Relaxed structures: TiRu2Ge

The outermost plane of Ge on both faces of a (110) film of TiRu2Ge was replaced by Si, Sn or Pb. The film has 16 atoms in its cell. They relaxed, at the in-plane lattice that an earlier step gave it.

A (110) film of TiRu2Ge, about 8 Å thick, relaxed in PBEsol:
16
Lattice="4.2516 0 0 0 6.0126 0 0 0 19.3775" pbc="T T F"
Ge 2.126 0 6.395
Ti 2.126 3.006 6.505
Ru 0 1.445 6.615
Ru 0 4.567 6.615
Ti 0 0 8.638
Ru 2.126 1.514 8.607
Ge 0 3.006 8.614
Ru 2.126 4.498 8.607
Ti 2.126 3.006 10.739
Ge 2.126 0 10.763
Ru 0 1.492 10.771
Ru 0 4.521 10.771
Ru 2.126 1.561 12.763
Ru 2.126 4.452 12.763
Ti 0 0 12.872
Ge 0 3.006 12.982

A (110) film of TiRu2Ge, about 8 Å thick, with Si for the outermost Ge, relaxed in PBEsol:
16
Lattice="4.2516 0 0 0 6.0126 0 0 0 19.5877" pbc="T T F"
Ti 2.126 3.006 6.597
Si 2.126 0 6.651
Ru 0 1.417 6.718
Ru 0 4.596 6.718
Ti 0 0 8.744
Ru 2.126 1.51 8.707
Ge 0 3.006 8.703
Ru 2.126 4.502 8.707
Ti 2.126 3.006 10.843
Ge 2.126 0 10.885
Ru 0 1.496 10.88
Ru 0 4.516 10.88
Ru 2.126 1.589 12.869
Si 0 3.006 12.937
Ru 2.126 4.423 12.869
Ti 0 0 12.991

A (110) film of TiRu2Ge, about 8 Å thick, with Sn for the outermost Ge, relaxed in PBEsol:
16
Lattice="4.2516 0 0 0 6.0126 0 0 0 19.5877" pbc="T T F"
Sn 2.126 0 6.182
Ti 2.126 3.006 6.622
Ru 0 1.508 6.723
Ru 0 4.505 6.723
Ti 0 0 8.735
Ru 2.126 1.513 8.711
Ru 2.126 4.5 8.711
Ge 0 3.006 8.756
Ge 2.126 0 10.831
Ru 0 1.494 10.877
Ti 2.126 3.006 10.853
Ru 0 4.519 10.877
Ru 2.126 1.498 12.865
Ru 2.126 4.514 12.865
Ti 0 0 12.966
Sn 0 3.006 13.405

A (110) film of TiRu2Ge, about 8 Å thick, with Pb for the outermost Ge, relaxed in PBEsol:
16
Lattice="4.2516 0 0 0 6.0126 0 0 0 19.5877" pbc="T T F"
Pb 2.126 0 5.953
Ti 2.126 3.006 6.635
Ru 0 1.516 6.74
Ru 0 4.496 6.74
Ti 0 0 8.743
Ru 2.126 1.51 8.705
Ru 2.126 4.503 8.705
Ge 0 3.006 8.77
Ge 2.126 0 10.818
Ti 2.126 3.006 10.845
Ru 0 1.496 10.883
Ru 0 4.516 10.883
Ru 2.126 1.49 12.848
Ru 2.126 4.522 12.848
Ti 0 0 12.953
Pb 0 3.006 13.634
